Relaxed point defects in AlMg17Te18 (P2/m)

Each is one defect in a periodic cell, named by the atoms that it adds and removes. Nearby atoms may have rearranged, and its site needn't be the most stable one. Unless it was free, the lattice is the bulk crystal's, which may come from another functional.

Na in place of one Mg atom (Al4Mg67NaTe72, charge +1), loosely relaxed in r2SCAN:
144
Lattice="-14.9178 0 -0.0177 -7.4589 13.7197 -0.0088 -0.1953 0 -23.9842" pbc="T T T"
Al -14.646 0.014 -22.873
Te -13.325 2.275 -22.855
Te -13.044 6.864 -22.712
Te -5.6 6.891 -22.719
Te -20.467 11.579 -22.718
Te -5.585 2.178 -22.572
Te -13.054 11.549 -22.639
Mg -2.729 2.315 -22.466
Mg -17.726 6.875 -22.528
Mg -10.217 6.892 -22.474
Mg -17.621 11.526 -22.547
Mg -10.223 11.454 -22.527
Na -10.39 2.25 -22.337
Mg -14.049 4.579 -21.441
Mg -6.537 4.626 -21.384
Mg -13.985 9.139 -21.444
Mg -6.498 9.206 -21.439
Al -13.904 13.706 -21.373
Te -16.784 9.189 -21.328
Te -9.296 9.214 -21.261
Te -16.843 4.615 -21.202
Te -9.268 4.691 -21.193
Te -16.484 13.633 -21.207
Te -9.259 13.717 -21.201
Te -13.155 0.004 -18.889
Te -5.848 0.006 -18.795
Te -13.337 4.531 -18.725
Te -5.859 4.587 -18.669
Te -13.372 9.138 -18.725
Te -5.87 9.188 -18.707
Mg -16.128 4.576 -18.456
Mg -8.684 4.64 -18.489
Mg -16.187 9.172 -18.53
Mg -8.671 9.164 -18.492
Mg -0.932 0.001 -18.447
Mg -16.151 13.696 -18.424
Mg -12.452 2.19 -17.399
Mg -4.923 2.317 -17.395
Mg -12.472 6.826 -17.405
Mg -5.002 6.899 -17.372
Mg -12.398 11.4 -17.431
Mg -19.945 11.537 -17.398
Te -2.139 2.238 -17.261
Te -9.633 2.314 -17.261
Te -17.119 6.881 -17.259
Te -9.612 11.484 -17.28
Te -9.674 6.908 -17.217
Te -17.129 11.417 -17.213
Te -5.911 2.264 -14.776
Te -13.387 6.848 -14.754
Te -13.362 11.438 -14.799
Te -13.361 2.287 -14.739
Te -5.929 6.869 -14.73
Te -20.837 11.425 -14.738
Mg -16.154 2.284 -14.614
Mg -8.717 2.284 -14.623
Mg -16.182 6.872 -14.611
Mg -8.726 6.869 -14.581
Mg -16.163 11.429 -14.592
Mg -8.713 11.435 -14.614
Mg -12.405 4.571 -13.467
Mg -4.973 4.563 -13.486
Mg -19.872 9.147 -13.461
Mg -12.424 9.146 -13.497
Mg -19.877 13.715 -13.477
Mg -12.411 13.711 -13.482
Te -9.6 0.002 -13.291
Te -2.152 0 -13.305
Te -17.083 4.572 -13.336
Te -9.594 4.564 -13.289
Te -17.058 9.151 -13.283
Te -9.62 9.161 -13.302
Te -12.943 4.563 -10.701
Te -5.505 4.558 -10.719
Te -12.974 9.144 -10.733
Te -5.482 9.132 -10.677
Te -20.416 13.705 -10.713
Te -12.961 13.708 -10.719
Mg -2.692 4.563 -10.558
Mg -10.142 13.71 -10.557
Mg -10.138 4.556 -10.533
Mg -17.597 9.136 -10.529
Mg -10.162 9.143 -10.55
Mg -17.618 13.711 -10.548
Mg -13.843 2.275 -9.408
Mg -6.4 2.277 -9.414
Mg -6.379 6.839 -9.393
Mg -13.841 6.856 -9.416
Mg -13.857 11.423 -9.419
Mg -6.39 11.419 -9.394
Te -1.719 2.283 -9.29
Te -16.638 6.838 -9.273
Te -9.176 6.858 -9.278
Te -9.183 11.422 -9.288
Te -9.2 2.263 -9.228
Te -16.657 11.435 -9.241
Te -5.432 2.3 -6.781
Te -12.892 6.851 -6.766
Te -12.893 11.398 -6.783
Te -12.943 2.227 -6.735
Te -5.439 6.851 -6.735
Te -20.405 11.467 -6.74
Mg -2.616 2.182 -6.64
Mg -10.154 2.304 -6.598
Mg -17.556 6.807 -6.633
Mg -10.09 6.88 -6.639
Mg -17.617 11.382 -6.617
Mg -10.076 11.523 -6.638
Mg -21.629 13.707 -5.577
Mg -13.799 13.712 -5.602
Mg -13.891 4.559 -5.548
Mg -6.382 4.554 -5.48
Mg -13.847 9.135 -5.503
Mg -6.433 9.146 -5.516
Te -16.688 4.517 -5.316
Te -9.195 4.577 -5.324
Te -16.662 9.117 -5.319
Te -9.232 9.175 -5.316
Te -16.639 13.694 -5.26
Te -9.411 13.716 -5.152
Te -13.251 4.583 -2.796
Te -20.861 13.7 -2.82
Al -8.7 0.024 -2.668
Te -6.041 0.007 -2.75
Te -5.816 4.509 -2.688
Te -5.813 9.136 -2.747
Te -13.268 9.171 -2.71
Mg -16.043 4.527 -2.588
Mg -8.635 4.523 -2.588
Mg -16.071 9.122 -2.594
Mg -8.618 9.126 -2.585
Mg -12.357 2.274 -1.564
Mg -12.319 6.849 -1.487
Mg -4.876 6.841 -1.492
Mg -19.833 11.435 -1.532
Mg -12.426 11.497 -1.494
Te -9.542 2.129 -1.428
Mg -4.957 2.21 -1.423
Te -9.607 11.497 -1.356
Te -16.987 11.552 -1.432
Te -2.127 2.182 -1.298
Te -16.983 6.834 -1.313
Te -9.516 6.833 -1.286
Al -8.054 13.682 -1.171

Na in place of one Mg atom (Al4Mg67NaTe72, charge +3), loosely relaxed in r2SCAN:
144
Lattice="-14.9178 0 -0.0177 -7.4589 13.7197 -0.0088 -0.1953 0 -23.9842" pbc="T T T"
Al -7.173 0.032 -22.849
Te -13.091 11.55 -22.773
Te -13.137 2.112 -22.678
Te -5.655 2.247 -22.692
Te -5.695 6.848 -22.676
Te -13.076 6.855 -22.65
Mg -10.236 6.86 -22.627
Te -20.603 11.494 -22.625
Mg -2.826 2.205 -22.495
Mg -17.787 6.853 -22.501
Mg -17.74 11.427 -22.472
Mg -10.295 11.477 -22.475
Mg -10.314 2.31 -22.407
Mg -14.076 4.494 -21.445
Mg -14.061 9.245 -21.434
Al -21.431 13.681 -21.42
Te -16.881 4.518 -21.299
Mg -6.616 4.576 -21.341
Mg -6.618 9.102 -21.348
Te -9.271 0.008 -21.197
Te -16.862 9.139 -21.236
Te -9.452 9.141 -21.178
Te -9.159 13.701 -21.237
Te -9.452 4.635 -21.109
Na -11.672 6.861 -19.499
Te -5.724 0.073 -18.915
Te -20.848 13.655 -18.86
Te -13.381 4.496 -18.792
Te -13.314 9.271 -18.788
Te -6.07 4.557 -18.591
Te -6.105 9.113 -18.6
Mg -16.129 4.543 -18.537
Mg -16.048 9.18 -18.504
Mg -15.872 13.712 -18.465
Mg -1.293 0.028 -18.391
Mg -8.902 9.27 -18.353
Mg -8.846 4.462 -18.313
Mg -12.498 2.276 -17.464
Mg -4.989 6.834 -17.463
Mg -19.845 11.377 -17.454
Mg -5.017 2.201 -17.37
Te -17.128 6.868 -17.357
Mg -12.57 11.582 -17.436
Te -17.063 11.455 -17.281
Te -9.703 2.141 -17.179
Te -2.203 2.335 -17.193
Te -9.742 11.524 -17.112
Te -9.701 6.869 -16.781
Te -12.232 6.876 -15.503
Te -13.31 2.375 -14.79
Te -20.753 11.525 -14.826
Te -5.861 2.222 -14.718
Te -5.605 6.858 -14.677
Te -13.323 11.346 -14.743
Mg -8.635 2.207 -14.558
Mg -16.114 2.324 -14.587
Mg -17.481 6.853 -14.62
Mg -16.121 11.409 -14.616
Mg -8.61 11.527 -14.539
Mg -8.386 6.873 -14.194
Mg -12.039 4.625 -13.663
Mg -12.024 9.118 -13.643
Mg -12.352 0.086 -13.486
Mg -12.367 13.641 -13.462
Mg -19.81 9.327 -13.398
Mg -4.884 4.409 -13.336
Te -17.018 13.674 -13.279
Te -2.093 0.054 -13.236
Te -16.98 4.572 -13.207
Te -16.997 9.158 -13.244
Te -9.296 4.505 -13.142
Te -9.274 9.237 -13.113
Te -12.948 4.615 -10.938
Te -12.927 9.1 -10.913
Te -12.963 0.011 -10.741
Te -5.519 9.158 -10.673
Te -12.958 13.702 -10.716
Te -5.504 4.563 -10.628
Mg -2.706 0.028 -10.483
Mg -10.18 4.553 -10.456
Mg -17.635 9.133 -10.482
Mg -17.607 13.689 -10.524
Mg -2.709 4.581 -10.431
Mg -10.167 9.175 -10.427
Mg -13.829 2.353 -9.509
Mg -13.799 6.854 -9.502
Mg -13.822 11.361 -9.493
Mg -6.416 2.247 -9.378
Mg -6.413 6.868 -9.357
Mg -6.42 11.465 -9.396
Te -16.617 11.409 -9.27
Te -9.207 2.258 -9.236
Te -1.714 2.292 -9.185
Te -16.603 6.864 -9.242
Te -9.206 6.856 -9.213
Te -9.216 11.479 -9.164
Te -12.927 2.329 -6.83
Te -12.92 6.86 -6.808
Te -20.363 11.429 -6.786
Te -12.981 11.442 -6.776
Te -5.492 2.217 -6.716
Te -5.444 6.85 -6.726
Mg -10.119 2.161 -6.594
Mg -2.706 2.317 -6.565
Mg -10.128 6.823 -6.574
Mg -17.556 6.885 -6.61
Mg -10.202 11.407 -6.551
Mg -17.545 11.533 -6.623
Mg -13.86 0.021 -5.635
Mg -13.931 9.131 -5.55
Mg -14.203 13.69 -5.6
Mg -6.455 4.545 -5.536
Mg -13.872 4.582 -5.52
Mg -6.4 9.157 -5.502
Te -9.253 4.514 -5.29
Te -16.682 4.58 -5.277
Te -9.216 9.14 -5.285
Te -16.724 9.186 -5.285
Te -9.228 13.717 -5.159
Te -16.893 13.707 -5.095
Te -5.959 0.011 -2.802
Te -5.81 4.579 -2.759
Te -13.294 9.13 -2.765
Te -20.96 13.717 -2.778
Te -13.286 4.535 -2.704
Te -5.808 9.188 -2.695
Al -1.226 0 -2.584
Mg -8.601 4.538 -2.588
Mg -16.091 4.582 -2.562
Mg -16.096 9.166 -2.57
Mg -8.603 9.165 -2.583
Mg -12.39 11.44 -1.577
Mg -12.385 2.217 -1.523
Mg -4.944 2.289 -1.519
Mg -12.385 6.856 -1.463
Mg -4.908 6.86 -1.472
Mg -19.874 11.5 -1.492
Te -2.099 2.154 -1.343
Te -17.023 6.864 -1.267
Te -9.561 6.861 -1.346
Te -17.056 11.534 -1.281
Te -9.542 11.551 -1.343
Al -8.054 0.015 -1.157
Te -9.574 2.242 -1.221

Na in place of one Mg atom (Al4Mg67NaTe72, atomic moments summing to 0.4 μB), relaxed in r2SCAN:
144
Lattice="-14.9178 0 -0.0177 -7.4589 13.7197 -0.0088 -0.1953 0 -23.9842" pbc="T T T"
Te -13.552 6.857 -22.957
Te -13.11 2.239 -22.8
Te -20.604 11.486 -22.835
Al -14.612 13.697 -22.849
Al -14.487 0.016 -22.687
Te -5.673 2.223 -22.739
Te -5.608 6.865 -22.711
Te -13.105 11.483 -22.74
Mg -17.696 6.872 -22.516
Mg -17.756 11.453 -22.499
Mg -10.231 2.237 -22.444
Mg -2.896 2.311 -22.411
Mg -10.306 11.444 -22.378
Na -10.605 6.86 -22.316
Mg -14.115 4.613 -21.481
Mg -14.118 9.117 -21.488
Mg -6.635 4.585 -21.422
Mg -6.629 9.127 -21.412
Te -1.767 0.047 -21.254
Te -9.374 4.45 -21.15
Te -16.905 4.563 -21.174
Te -16.919 9.188 -21.191
Te -16.698 13.669 -21.208
Te -9.355 9.256 -21.133
Te -20.658 13.714 -18.967
Te -5.72 0.001 -18.897
Te -13.33 4.547 -18.78
Te -13.344 9.165 -18.774
Te -5.865 4.542 -18.707
Te -5.852 9.179 -18.709
Mg -8.675 4.508 -18.46
Mg -16.136 9.169 -18.454
Mg -8.418 0.001 -18.419
Mg -16.122 4.564 -18.442
Mg -8.661 9.204 -18.445
Mg -8.428 13.715 -18.418
Mg -12.437 2.184 -17.473
Mg -12.445 6.86 -17.454
Mg -19.892 11.54 -17.458
Mg -4.985 2.187 -17.417
Mg -5.007 6.856 -17.407
Mg -12.449 11.521 -17.446
Te -9.642 6.858 -17.261
Te -17.074 11.478 -17.251
Te -9.625 2.219 -17.218
Te -2.156 2.245 -17.247
Te -17.112 6.864 -17.236
Te -9.627 11.495 -17.223
Te -13.351 2.281 -14.799
Te -13.361 6.856 -14.787
Te -20.807 11.441 -14.789
Te -13.354 11.426 -14.776
Te -5.89 2.283 -14.749
Te -5.912 6.862 -14.746
Mg -16.147 2.28 -14.618
Mg -8.688 2.274 -14.587
Mg -16.159 6.858 -14.597
Mg -8.718 6.861 -14.617
Mg -16.151 11.434 -14.609
Mg -8.686 11.448 -14.59
Mg -12.399 0.005 -13.493
Mg -12.402 4.562 -13.504
Mg -4.94 4.571 -13.477
Mg -12.398 9.144 -13.496
Mg -19.864 9.157 -13.499
Mg -12.398 13.711 -13.489
Te -2.129 0.008 -13.272
Te -17.047 4.564 -13.297
Te -9.594 4.57 -13.298
Te -17.054 9.148 -13.298
Te -9.59 9.153 -13.294
Te -17.049 13.712 -13.29
Te -12.961 0.004 -10.73
Te -5.499 -0.001 -10.719
Te -12.958 4.563 -10.733
Te -5.493 4.566 -10.713
Te -12.955 9.153 -10.73
Te -5.5 9.16 -10.712
Mg -2.69 0.011 -10.522
Mg -10.146 4.575 -10.542
Mg -2.684 4.564 -10.518
Mg -17.607 9.145 -10.54
Mg -10.145 9.159 -10.534
Mg -17.608 13.714 -10.541
Mg -13.858 2.282 -9.412
Mg -6.392 2.28 -9.403
Mg -13.835 6.859 -9.432
Mg -6.375 6.861 -9.418
Mg -13.855 11.438 -9.418
Mg -6.397 11.446 -9.399
Te -9.192 2.288 -9.266
Te -16.633 6.856 -9.262
Te -9.174 6.865 -9.266
Te -16.652 11.428 -9.26
Te -1.738 2.286 -9.217
Te -9.195 11.448 -9.246
Te -12.93 2.242 -6.763
Te -5.469 2.244 -6.753
Te -12.89 6.866 -6.784
Te -5.424 6.856 -6.769
Te -20.387 11.477 -6.763
Te -12.934 11.487 -6.769
Mg -10.103 2.179 -6.61
Mg -2.65 2.178 -6.555
Mg -17.533 6.862 -6.601
Mg -10.084 6.86 -6.613
Mg -17.559 11.537 -6.601
Mg -10.115 11.559 -6.587
Mg -14.122 0.002 -5.592
Mg -6.677 0.004 -5.582
Mg -13.869 4.559 -5.573
Mg -6.415 4.554 -5.551
Mg -13.862 9.174 -5.563
Mg -6.425 9.158 -5.569
Te -16.67 4.54 -5.291
Te -9.215 4.541 -5.323
Te -16.664 9.179 -5.299
Te -9.225 9.19 -5.325
Te -9.375 0.003 -5.115
Te -1.893 0.001 -5.052
Te -5.756 4.548 -2.787
Te -13.175 4.575 -2.823
Te -5.766 9.147 -2.808
Te -13.165 9.172 -2.812
Te -13.332 13.717 -2.81
Te -13.346 0.012 -2.747
Mg -15.961 4.61 -2.581
Mg -8.572 4.634 -2.591
Mg -15.964 9.125 -2.577
Mg -8.572 9.085 -2.608
Mg -12.236 2.308 -1.586
Mg -19.725 11.417 -1.619
Mg -4.868 2.264 -1.524
Mg -12.219 6.873 -1.531
Mg -4.902 6.853 -1.493
Mg -12.297 11.461 -1.529
Al -0.643 0.003 -1.328
Te -9.455 2.239 -1.265
Te -17.013 6.86 -1.32
Te -9.46 6.872 -1.261
Te -16.933 11.481 -1.294
Al -7.978 0 -1.169
Te -2 2.248 -1.204
Te -9.443 11.48 -1.196

Na in place of one Mg atom (Al4Mg67NaTe72, charge +2, atomic moments summing to 0.5 μB), loosely relaxed in r2SCAN:
144
Lattice="-14.9178 0 -0.0177 -7.4589 13.7197 -0.0088 -0.1953 0 -23.9842" pbc="T T T"
Al -7.099 0.005 -22.82
Te -5.669 6.85 -22.762
Te -13.073 11.526 -22.788
Te -13.102 2.134 -22.681
Te -5.613 2.208 -22.748
Te -13.116 6.858 -22.735
Te -20.566 11.539 -22.658
Mg -2.769 2.2 -22.523
Mg -17.788 6.847 -22.532
Mg -10.317 6.864 -22.467
Mg -17.731 11.406 -22.473
Mg -10.229 11.5 -22.512
Mg -10.273 2.316 -22.437
Mg -14.075 4.545 -21.488
Mg -14.074 9.177 -21.472
Mg -6.559 4.573 -21.418
Mg -6.567 9.118 -21.434
Al -21.398 13.707 -21.411
Te -16.88 4.52 -21.329
Te -16.866 9.123 -21.259
Te -9.364 9.197 -21.281
Te -16.687 13.713 -21.261
Te -9.349 4.584 -21.211
Te -9.124 13.718 -21.247
Te -5.693 0.061 -18.929
Te -13.397 4.434 -18.857
Te -13.346 9.337 -18.851
Te -20.82 13.666 -18.861
Te -5.847 4.534 -18.728
Te -5.883 9.121 -18.743
Mg -16.146 4.536 -18.53
Mg -16.083 9.173 -18.497
Mg -8.699 9.151 -18.474
Mg -8.376 0.001 -18.444
Mg -1.269 0.006 -18.374
Mg -8.647 4.561 -18.437
Mg -12.425 2.291 -17.47
Mg -5.024 2.2 -17.365
Mg -4.98 6.828 -17.391
Na -12.529 6.88 -17.42
Mg -19.852 11.372 -17.447
Mg -12.503 11.572 -17.44
Te -9.624 2.222 -17.293
Te -17.088 6.86 -17.292
Te -17.073 11.488 -17.3
Te -2.214 2.301 -17.202
Te -9.517 6.856 -17.209
Te -9.679 11.426 -17.232
Te -13.344 2.276 -14.815
Te -20.827 11.447 -14.827
Te -13.355 11.436 -14.758
Te -5.927 2.293 -14.719
Te -5.868 6.854 -14.734
Mg -16.139 2.285 -14.596
Mg -8.724 2.284 -14.612
Mg -16.189 6.852 -14.614
Mg -8.674 6.865 -14.568
Mg -16.146 11.437 -14.627
Mg -8.714 11.433 -14.596
Te -13.416 6.87 -14.546
Mg -12.401 -0.001 -13.504
Mg -4.952 -0.001 -13.465
Mg -12.412 4.556 -13.456
Mg -19.877 9.169 -13.501
Mg -4.942 4.562 -13.44
Mg -12.398 9.169 -13.426
Te -2.132 0.003 -13.275
Te -17.049 4.558 -13.288
Te -9.597 4.567 -13.296
Te -17.073 9.16 -13.333
Te -9.577 9.156 -13.264
Te -17.063 13.712 -13.324
Te -5.49 0.001 -10.696
Te -12.937 4.548 -10.687
Te -5.464 4.573 -10.673
Te -5.496 9.154 -10.719
Te -20.414 13.718 -10.746
Mg -10.136 0 -10.56
Mg -17.597 9.153 -10.571
Te -12.914 9.168 -10.649
Mg -2.693 0 -10.523
Mg -10.128 4.564 -10.541
Mg -2.658 4.567 -10.513
Mg -10.112 9.161 -10.51
Mg -13.848 2.269 -9.413
Mg -6.381 2.284 -9.404
Mg -13.827 6.853 -9.422
Mg -6.367 6.869 -9.402
Mg -13.846 11.449 -9.392
Mg -6.386 11.437 -9.424
Te -9.171 2.277 -9.267
Te -16.625 6.871 -9.273
Te -9.162 6.854 -9.252
Te -16.638 11.436 -9.282
Te -1.732 2.268 -9.196
Te -9.183 11.46 -9.197
Te -12.897 2.293 -6.769
Te -12.903 6.863 -6.752
Te -20.358 11.414 -6.795
Te -5.489 2.237 -6.717
Te -5.436 6.858 -6.739
Te -12.947 11.489 -6.707
Mg -10.081 2.178 -6.626
Mg -2.703 2.325 -6.584
Mg -10.103 6.827 -6.627
Mg -17.552 6.893 -6.642
Mg -10.16 11.393 -6.587
Mg -17.542 11.543 -6.639
Mg -6.732 0.007 -5.572
Mg -6.454 4.564 -5.551
Mg -21.307 13.71 -5.631
Mg -13.849 4.567 -5.515
Mg -13.906 9.153 -5.549
Mg -6.399 9.152 -5.51
Te -9.248 4.531 -5.293
Te -16.662 4.588 -5.303
Te -9.21 9.127 -5.283
Te -16.702 9.193 -5.311
Te -1.762 -0.001 -5.176
Te -9.419 0 -5.095
Te -5.93 0.01 -2.775
Te -5.807 4.58 -2.781
Te -13.262 9.127 -2.779
Te -20.945 13.708 -2.783
Te -13.247 4.518 -2.715
Te -5.798 9.196 -2.711
Mg -16.05 4.59 -2.593
Mg -8.601 4.583 -2.583
Mg -8.601 9.116 -2.571
Mg -16.058 9.15 -2.602
Al -8.671 13.714 -2.625
Mg -4.897 2.309 -1.552
Mg -12.355 11.419 -1.583
Mg -12.382 2.199 -1.508
Mg -12.336 6.848 -1.488
Mg -4.871 6.863 -1.522
Mg -19.861 11.501 -1.495
Te -2.061 2.162 -1.38
Te -9.52 11.55 -1.382
Te -9.544 2.218 -1.259
Te -16.988 6.863 -1.304
Te -9.531 6.855 -1.256
Te -17.017 11.518 -1.29
Al -8.067 0.004 -1.211

Na in place of one Mg atom (Al8Mg135NaTe144, charge -1), relaxed in r2SCAN:
288
Lattice="14.9178 -13.7197 0.0177 14.9178 13.7197 0.0177 0.1953 0 23.9842" pbc="T T T"
Te 16.781 -11.491 1.227
Al 0.459 0.018 1.153
Al 7.924 -0.009 1.193
Al 15.424 0.002 1.172
Al 22.889 0.009 1.182
Te 9.486 -6.855 1.278
Te 16.965 -6.858 1.299
Te 9.491 -2.217 1.264
Te 16.939 -2.212 1.287
Te 24.388 -2.211 1.292
Te 9.461 2.22 1.295
Te 16.94 2.218 1.286
Te 24.404 2.22 1.292
Te 9.517 6.879 1.28
Te 16.948 6.863 1.295
Te 16.931 11.525 1.293
Mg 12.295 -6.854 1.511
Mg 19.791 -6.835 1.549
Mg 12.291 -2.255 1.539
Mg 27.209 -2.264 1.547
Mg 19.757 -2.232 1.545
Na 4.852 2.258 1.524
Mg 19.756 2.256 1.546
Mg 27.237 2.266 1.55
Mg 19.757 6.84 1.52
Mg 12.31 6.865 1.509
Mg 4.846 -2.279 1.554
Mg 12.266 2.258 1.551
Mg 15.993 -9.172 2.559
Mg 16.022 -4.572 2.58
Mg 23.471 -4.562 2.591
Mg 8.551 -4.548 2.565
Mg 8.536 4.595 2.591
Mg 16.016 4.566 2.583
Mg 23.476 4.565 2.587
Mg 16.025 9.181 2.574
Te 13.182 -9.144 2.79
Te 5.753 -4.604 2.769
Te 13.221 -4.555 2.769
Te 20.677 -4.505 2.786
Te 13.343 0.003 2.815
Te 20.808 0.015 2.827
Te 28.215 -0.012 2.84
Te 20.673 4.546 2.786
Te 13.221 4.559 2.769
Te 5.808 4.697 2.842
Te 13.222 9.163 2.772
Te 5.94 -0.145 2.88
Te 1.905 0.002 5.139
Te 9.409 0.006 5.167
Te 16.827 0 5.157
Te 24.28 0.003 5.162
Te 16.68 -9.18 5.292
Te 9.224 -4.533 5.293
Te 16.686 -4.536 5.306
Te 24.143 -4.536 5.315
Te 9.272 4.538 5.314
Te 16.685 4.538 5.306
Te 24.138 4.54 5.312
Te 16.687 9.188 5.305
Mg 13.886 -9.162 5.541
Mg 6.418 -4.552 5.53
Mg 13.884 -4.558 5.536
Mg 21.338 -4.552 5.549
Mg 6.454 4.603 5.529
Mg 13.878 4.562 5.536
Mg 13.885 9.172 5.537
Mg 6.697 -0.029 5.585
Mg 14.127 -0.001 5.601
Mg 21.585 0.003 5.616
Mg 29.047 0.005 5.613
Mg 21.337 4.556 5.552
Mg 10.083 -6.855 6.586
Mg 17.554 -6.867 6.589
Mg 2.662 -2.173 6.603
Mg 10.123 -2.181 6.616
Mg 17.573 -2.182 6.621
Mg 25.032 -2.18 6.626
Mg 2.69 2.189 6.579
Mg 10.13 2.19 6.624
Mg 17.568 2.182 6.623
Mg 25.032 2.183 6.627
Mg 10.092 6.861 6.594
Mg 17.545 6.865 6.595
Te 5.509 2.264 6.73
Te 12.933 -11.462 6.761
Te 12.89 -6.858 6.756
Te 20.356 -6.834 6.798
Te 5.48 -2.267 6.779
Te 12.947 -2.26 6.764
Te 20.395 -2.249 6.773
Te 12.956 2.259 6.764
Te 20.391 2.257 6.772
Te 12.902 6.869 6.755
Te 20.353 6.859 6.764
Te 12.936 11.47 6.762
Te 9.179 -6.86 9.248
Te 16.668 -11.426 9.265
Te 16.642 -6.859 9.254
Te 9.199 -2.294 9.274
Te 16.661 -2.289 9.284
Te 24.115 -2.286 9.287
Te 9.198 2.293 9.278
Te 16.661 2.293 9.287
Te 24.112 2.294 9.287
Te 9.184 6.866 9.255
Te 16.643 6.862 9.259
Te 16.66 11.429 9.284
Mg 13.871 -11.429 9.4
Mg 13.845 -6.859 9.397
Mg 21.302 -6.854 9.423
Mg 6.401 -2.289 9.408
Mg 13.863 -2.289 9.407
Mg 21.318 -2.285 9.415
Mg 6.397 2.29 9.372
Mg 13.862 2.29 9.408
Mg 21.316 2.289 9.415
Mg 13.844 6.863 9.399
Mg 21.298 6.86 9.407
Mg 13.863 11.434 9.405
Mg 10.15 -9.14 10.536
Mg 17.614 -9.143 10.54
Mg 10.148 -4.579 10.538
Mg 17.612 -4.581 10.545
Mg 2.698 0.006 10.528
Mg 10.147 0.001 10.541
Mg 10.147 4.58 10.536
Mg 17.611 4.582 10.549
Mg 10.148 9.146 10.538
Mg 17.612 9.144 10.548
Mg 17.61 0.001 10.557
Mg 25.068 0.004 10.56
Te 12.958 -9.144 10.71
Te 5.503 -4.581 10.709
Te 12.958 -4.577 10.713
Te 20.421 -4.567 10.729
Te 5.509 0.007 10.702
Te 12.961 0 10.71
Te 20.422 0.002 10.723
Te 27.879 0.005 10.724
Te 5.505 4.573 10.704
Te 12.958 4.579 10.712
Te 20.42 4.577 10.725
Te 12.958 9.147 10.713
Te 17.075 -9.143 13.306
Te 9.612 -4.575 13.302
Te 17.072 -4.575 13.31
Te 24.529 -4.576 13.319
Te 2.155 0.002 13.289
Te 9.61 0 13.301
Te 17.071 0 13.317
Te 24.527 0.002 13.319
Te 9.611 4.575 13.302
Te 17.073 4.579 13.314
Te 24.529 4.578 13.318
Te 17.073 9.144 13.312
Mg 12.422 -9.14 13.473
Mg 19.885 -9.143 13.48
Mg 12.421 -4.578 13.475
Mg 19.881 -4.573 13.484
Mg 4.968 0.003 13.456
Mg 12.421 0.001 13.467
Mg 19.883 0.002 13.48
Mg 27.341 0.003 13.483
Mg 12.42 4.579 13.474
Mg 19.882 4.581 13.486
Mg 12.421 9.142 13.475
Mg 19.883 9.138 13.484
Mg 16.176 -11.431 14.616
Mg 8.734 -6.858 14.619
Mg 16.191 -6.861 14.622
Mg 8.714 -2.285 14.611
Mg 16.171 -2.29 14.619
Mg 23.631 -2.287 14.625
Mg 8.71 2.287 14.609
Mg 16.171 2.289 14.618
Mg 23.632 2.289 14.625
Mg 8.732 6.859 14.616
Mg 16.189 6.863 14.626
Mg 16.173 11.436 14.615
Te 13.375 -11.426 14.737
Te 5.917 -2.295 14.722
Te 13.373 -2.289 14.74
Te 5.914 2.293 14.733
Te 13.374 2.292 14.74
Te 13.373 11.431 14.737
Te 13.39 -6.859 14.764
Te 20.852 -6.855 14.76
Te 20.833 -2.287 14.755
Te 20.833 2.293 14.753
Te 13.39 6.86 14.764
Te 20.853 6.859 14.777
Te 17.091 -11.466 17.262
Te 9.678 -6.858 17.265
Te 17.136 -6.859 17.265
Te 9.637 -2.255 17.255
Te 17.092 -2.257 17.265
Te 24.552 -2.256 17.27
Te 9.636 2.253 17.251
Te 17.093 2.257 17.264
Te 24.552 2.258 17.271
Te 9.68 6.863 17.261
Te 17.138 6.861 17.271
Te 17.089 11.462 17.26
Mg 12.487 -6.862 17.426
Mg 19.945 -6.852 17.416
Mg 4.996 -2.191 17.375
Mg 12.456 -2.18 17.401
Mg 19.914 -2.18 17.412
Mg 27.376 -2.18 17.415
Mg 4.999 2.183 17.396
Mg 12.454 2.18 17.4
Mg 19.915 2.181 17.41
Mg 27.377 2.185 17.415
Mg 12.485 6.86 17.424
Mg 19.945 6.861 17.435
Mg 0.987 -0.001 18.415
Mg 8.448 0.001 18.429
Mg 15.902 -0.001 18.42
Mg 23.359 0 18.424
Mg 16.155 -9.165 18.491
Mg 8.687 -4.551 18.476
Mg 16.15 -4.559 18.488
Mg 23.603 -4.555 18.49
Mg 8.693 4.555 18.471
Mg 16.149 4.557 18.485
Mg 23.607 4.557 18.493
Mg 16.151 9.167 18.489
Te 13.346 -9.183 18.716
Te 5.885 -4.54 18.709
Te 13.347 -4.536 18.715
Te 20.8 -4.534 18.723
Te 13.348 4.535 18.713
Te 20.803 4.536 18.724
Te 5.897 4.557 18.669
Te 13.346 9.183 18.71
Te 5.748 -0.018 18.821
Te 13.206 0.001 18.865
Te 20.661 0.002 18.876
Te 28.117 0.002 18.875
Te 16.806 -9.159 21.246
Te 9.346 -4.555 21.239
Te 1.738 -0.013 21.192
Te 9.21 0 21.212
Te 16.679 0 21.208
Te 24.123 0.001 21.212
Te 9.364 4.562 21.231
Te 16.809 -4.565 21.252
Te 24.258 -4.563 21.252
Te 16.806 4.562 21.252
Te 24.262 4.562 21.259
Te 16.806 9.167 21.255
Mg 14.016 -9.165 21.447
Mg 14.01 -4.562 21.442
Mg 6.542 -4.544 21.442
Mg 6.55 4.547 21.406
Mg 14.003 4.555 21.441
Mg 21.463 4.568 21.448
Mg 14.007 9.151 21.437
Mg 21.458 -4.581 21.452
Mg 10.259 -6.854 22.5
Mg 17.731 -6.871 22.521
Mg 17.717 -2.261 22.483
Mg 25.16 -2.261 22.488
Mg 2.812 -2.246 22.481
Mg 10.258 -2.248 22.474
Mg 2.801 2.244 22.482
Te 5.591 2.189 22.489
Mg 10.236 2.256 22.498
Mg 17.718 2.258 22.482
Mg 25.177 2.256 22.486
Mg 10.261 6.859 22.502
Mg 17.716 6.867 22.513
Te 13.061 -11.512 22.721
Te 13.065 -6.86 22.724
Te 20.536 -6.868 22.742
Te 5.621 -2.216 22.741
Te 13.085 -2.214 22.73
Te 20.534 -2.217 22.737
Te 13.069 2.216 22.743
Te 20.535 2.219 22.741
Te 13.073 6.853 22.721
Te 20.525 6.86 22.736
Te 13.044 11.477 22.718
Al 14.587 0.005 22.846
Al 22.043 0 22.858
Al 29.483 -0.029 22.862
Al 7.096 0.053 22.85
